Relaxed structures: Pm-3m LaPd3(111) on R-3m B6P(0001)

1 cell of LaPd3(111) on 1 of B6P(0001), with [1-10] along [11-20]; the film is strained by +0.9% and +0.9% in the plane and −0.7% along its normal. The learned potential PET-MAD placed the film on the substrate, for up to three pairs of terminations. DFT then relaxed up to 6 Å on each side of the interface, with the rest of the substrate held and the rest of the film rigid, and the same atoms of each slab alone.

The interface (60 B, 5 La, 10 P and 15 Pd atoms), relaxed in r2SCAN+rVV10:
90
Lattice="5.9723 0 0 -2.9861 5.1722 0 0 0 43.2" pbc="T T F"
B 0 0.937 6.807
B -2.175 4.709 6.799
B 2.179 4.708 6.803
P 2.985 1.721 6.959
B 1.473 0.852 7.702
B 4.499 0.851 7.703
B 2.989 3.469 7.696
B -0.001 1.648 8.364
B -1.56 4.348 8.356
B 1.56 4.348 8.358
P 0 3.45 8.908
B 0.932 0.535 9.396
B 5.039 0.537 9.397
B 2.987 4.093 9.393
B 2.04 1.177 10.56
B 3.93 1.177 10.56
B 2.985 2.813 10.558
P 0 3.447 11.135
B 2.986 0.114 11.607
B 1.591 2.529 11.607
B 4.381 2.529 11.607
B 1.591 0.919 12.279
B 4.381 0.919 12.279
B 2.986 3.335 12.279
P 0 0 12.793
B 2.986 0.641 13.331
B 2.049 2.265 13.331
B 3.924 2.265 13.331
B -0.938 2.907 14.493
B 0.938 2.907 14.493
B 0 4.531 14.493
P 0 0 15.031
B 0 1.837 15.544
B -1.395 4.253 15.544
B 1.395 4.253 15.544
B -1.395 2.643 16.217
B 1.395 2.643 16.217
B 0 5.059 16.217
P 2.986 1.724 16.731
B 0 2.365 17.269
B -0.937 3.989 17.269
B 0.937 3.989 17.269
B 0 1.083 18.431
B -2.049 4.631 18.431
B 2.049 4.631 18.431
P 2.986 1.724 18.969
B 1.395 0.805 19.482
B 4.577 0.805 19.482
B 2.986 3.562 19.482
B 0 1.611 20.155
B -1.591 4.367 20.155
B 1.591 4.367 20.155
P 0 3.448 20.654
B 0.937 0.54 21.208
B 5.035 0.541 21.209
B 2.987 4.09 21.209
B 2.058 1.187 22.366
B 3.915 1.187 22.368
B 2.987 2.795 22.366
P -0.001 3.447 22.888
B 2.986 0.097 23.43
B 1.578 2.536 23.427
B 4.394 2.536 23.431
B 1.56 0.901 24.064
B 4.41 0.901 24.068
B 2.984 3.368 24.065
P -2.985 5.17 24.671
B 2.983 0.729 25.103
B 2.117 2.224 25.101
B 3.844 2.221 25.103
Pd 1.433 0.818 26.835
Pd 4.538 0.821 26.832
Pd 2.988 3.512 26.837
La 0 3.442 26.851
Pd 0.005 1.731 29.2
Pd -1.476 4.293 29.202
Pd 1.483 4.292 29.2
La 2.992 1.713 29.289
Pd -1.484 2.574 31.621
Pd 1.501 2.574 31.622
La -2.978 5.16 31.622
Pd 0.007 5.158 31.621
Pd 1.542 0.877 34.016
Pd 4.451 0.872 34.018
La 0.008 3.438 34.009
Pd 2.995 3.398 34.016
Pd 0.012 1.693 36.307
Pd -1.512 4.32 36.309
Pd 1.526 4.316 36.311
La 2.994 1.723 36.515

The strained slab of Pm-3m LaPd3(111) alone (5 La and 15 Pd atoms), relaxed in r2SCAN+rVV10:
20
Lattice="5.9723 0 0 -2.9861 5.1722 0 0 0 23.04" pbc="T T F"
La 0.003 3.432 6.603
Pd 1.459 0.821 6.852
Pd 4.524 0.82 6.854
Pd 2.991 3.474 6.852
Pd 0.007 1.745 9.131
La 2.994 1.703 9.143
Pd -1.46 4.274 9.132
Pd 1.465 4.269 9.13
Pd 1.498 2.566 11.52
Pd 4.485 2.567 11.519
Pd 0.004 5.151 11.519
La 2.99 5.152 11.52
Pd 1.538 0.87 13.914
Pd 4.447 0.864 13.916
La 0.004 3.431 13.907
Pd 2.991 3.39 13.914
Pd 0.008 1.686 16.205
Pd -1.515 4.312 16.207
Pd 1.522 4.308 16.209
La 2.99 1.715 16.413
